Relaxed structures: I4/m Ti5Te4(110) on P-3m1 SnS2(0001)

3 cells of Ti5Te4(110) on 7 of SnS2(0001), with [001] along [11-20]; the film is strained by +3.1% and −2.0% in the plane and −0.2% along its normal. The learned potential PET-MAD placed the film on the substrate, for up to three pairs of terminations. DFT then relaxed up to 6 Å on each side of the interface, with the rest of the substrate held and the rest of the film rigid, and the same atoms of each slab alone.

The interface (56 S, 28 Sn, 24 Te and 30 Ti atoms), relaxed in r2SCAN+rVV10:
138
Lattice="3.6639 0 0 -1.832 22.2115 0 0 0 50.4" pbc="T T F"
S 1.834 1.06 7.554
S 0.002 4.233 7.554
S 1.834 7.406 7.554
S 0.002 10.58 7.554
S 1.834 13.753 7.554
S 0.002 16.926 7.554
S 1.834 20.099 7.554
Sn 0.002 0.003 9.018
Sn 1.834 3.176 9.018
Sn 0.002 6.349 9.018
Sn 1.834 9.522 9.018
Sn 0.002 12.696 9.018
Sn 1.834 15.869 9.018
Sn 0.002 19.042 9.018
S 0 2.118 10.481
S 1.832 5.292 10.481
S 0 8.465 10.481
S 1.832 11.638 10.481
S 0 14.811 10.481
S 1.832 17.984 10.481
S 0 21.157 10.481
S 1.832 1.058 13.479
S 0 4.231 13.479
S 1.832 7.404 13.479
S 0 10.577 13.479
S 1.832 13.75 13.479
S 0 16.923 13.479
S 1.832 20.096 13.479
Sn 0 0 14.942
Sn 1.832 3.173 14.942
Sn 0 6.346 14.942
Sn 1.832 9.519 14.942
Sn 0 12.692 14.942
Sn 1.832 15.865 14.942
Sn 0 19.038 14.942
S 0 2.115 16.406
S 1.832 5.288 16.406
S 0 8.461 16.406
S 1.832 11.635 16.406
S 0 14.808 16.406
S 1.832 17.981 16.406
S 0 21.154 16.406
S 1.832 1.058 19.407
S 0 4.231 19.407
S 1.832 7.404 19.407
S 0 10.577 19.407
S 1.832 13.75 19.407
S 0 16.923 19.407
S 1.832 20.096 19.407
Sn 0 0 20.87
Sn 1.832 3.173 20.87
Sn 0 6.346 20.87
Sn 1.832 9.519 20.87
Sn 0 12.692 20.87
Sn 1.832 15.865 20.87
Sn 0 19.038 20.87
S 0 2.115 22.334
S 1.832 5.288 22.334
S 0 8.461 22.334
S 1.832 11.635 22.334
S 0 14.808 22.334
S 1.832 17.981 22.334
S 0 21.154 22.334
S -0.001 4.305 24.956
S 1.831 0.926 25.268
S 1.831 7.474 25.33
S 0 17.057 25.434
S 1.832 20.2 25.544
S -0.001 10.456 25.627
S 1.831 13.55 25.6
Sn 1.831 3.189 26.346
Sn -0.001 6.258 26.622
Sn -0.001 0.11 26.923
Sn 1.832 15.942 26.916
Sn 1.831 9.401 27.045
Sn 0 19.067 26.955
Sn -0.001 12.581 27.059
S -0.001 2.394 27.942
S 1.831 5.146 27.998
S 0 8.084 28.474
S 1.831 11.458 28.543
S 1.832 18.331 28.502
S 0 21.446 28.576
S 0 14.438 28.889
Ti 1.833 14.557 30.672
Te 0.002 1.828 30.983
Te 0.002 16.747 30.965
Ti 0.002 7.374 31.057
Te 1.834 9.413 31.064
Ti 0.002 21.969 31.065
Te 1.834 5.34 31.643
Te 0.002 12.673 31.724
Te 1.834 20.001 31.706
Ti 1.834 2.754 32.807
Ti 0.002 10.175 32.922
Ti 1.834 17.433 32.89
Ti 0.002 0.267 33.325
Ti 1.834 7.74 33.331
Ti 0.002 15.106 33.293
Ti 0.002 5.387 33.73
Ti 1.834 12.837 33.77
Ti 0.002 20.164 33.772
Te 0.002 2.8 34.859
Te 1.834 10.23 34.948
Te 0.002 17.605 34.922
Ti 1.834 0.778 35.504
Ti 0.002 8.182 35.504
Ti 1.834 15.586 35.504
Te 1.834 6.106 35.719
Te 0.003 13.509 35.719
Te 1.834 20.913 35.719
Te 1.834 1.921 38.036
Te 0.002 9.324 38.036
Te 1.834 16.728 38.036
Ti 1.833 7.248 38.255
Ti 0.001 14.652 38.255
Ti 1.833 22.055 38.255
Te 0.001 5.19 38.858
Te 1.833 12.594 38.858
Te 0.001 19.998 38.858
Ti 0.002 2.647 39.999
Ti 1.835 10.05 39.999
Ti 0.003 17.454 39.999
Ti 1.834 0.267 40.383
Ti 0.002 7.671 40.383
Ti 1.834 15.075 40.383
Ti 1.834 5.325 40.935
Ti 0.002 12.729 40.935
Ti 1.834 20.133 40.935
Te 1.833 2.789 42.087
Te 0.001 10.193 42.087
Te 1.833 17.596 42.087
Ti 0 0.723 42.317
Ti 1.832 8.127 42.317
Ti 0 15.53 42.317
Te 0.002 6.12 42.881
Te 1.834 13.524 42.881
Te 0.002 20.928 42.881

The strained slab of I4/m Ti5Te4(110) alone (24 Te and 30 Ti atoms), relaxed in r2SCAN+rVV10:
54
Lattice="3.6639 0 0 -1.832 22.2115 0 0 0 25.6" pbc="T T F"
Te 0.005 1.922 6.826
Te 1.837 9.326 6.826
Te 0.005 16.73 6.826
Ti 0.005 7.327 7.397
Ti 1.837 14.73 7.397
Ti 0.005 22.134 7.397
Te 1.837 5.277 7.595
Te 0.005 12.681 7.595
Te 1.837 20.084 7.595
Ti 1.837 2.779 8.758
Ti 0.005 10.183 8.758
Ti 1.837 17.587 8.758
Ti 0.004 0.352 9.299
Ti 1.837 7.756 9.299
Ti 0.005 15.16 9.299
Ti 0.005 5.354 9.68
Ti 1.837 12.758 9.68
Ti 0.005 20.162 9.68
Te 0.005 2.821 10.817
Te 1.837 10.225 10.817
Te 0.005 17.629 10.817
Ti 1.837 0.785 11.425
Ti 0.005 8.188 11.425
Ti 1.837 15.592 11.425
Te 1.837 6.112 11.641
Te 0.005 13.516 11.641
Te 1.837 20.919 11.641
Te 1.837 1.927 13.957
Te 0.005 9.33 13.957
Te 1.837 16.734 13.957
Ti 1.835 7.254 14.176
Ti 0.003 14.658 14.176
Ti 1.835 22.061 14.176
Te 0.004 5.196 14.779
Te 1.835 12.6 14.779
Te 0.004 20.004 14.779
Ti 0.005 2.653 15.92
Ti 1.837 10.057 15.92
Ti 0.005 17.46 15.92
Ti 1.837 0.273 16.304
Ti 0.005 7.677 16.304
Ti 1.837 15.081 16.304
Ti 1.836 5.331 16.856
Ti 0.004 12.735 16.856
Ti 1.836 20.139 16.856
Te 1.835 2.795 18.008
Te 0.003 10.199 18.008
Te 1.835 17.602 18.008
Ti 0.003 0.729 18.238
Ti 1.834 8.133 18.238
Ti 0.003 15.537 18.238
Te 0.004 6.127 18.802
Te 1.836 13.53 18.802
Te 0.004 20.934 18.802
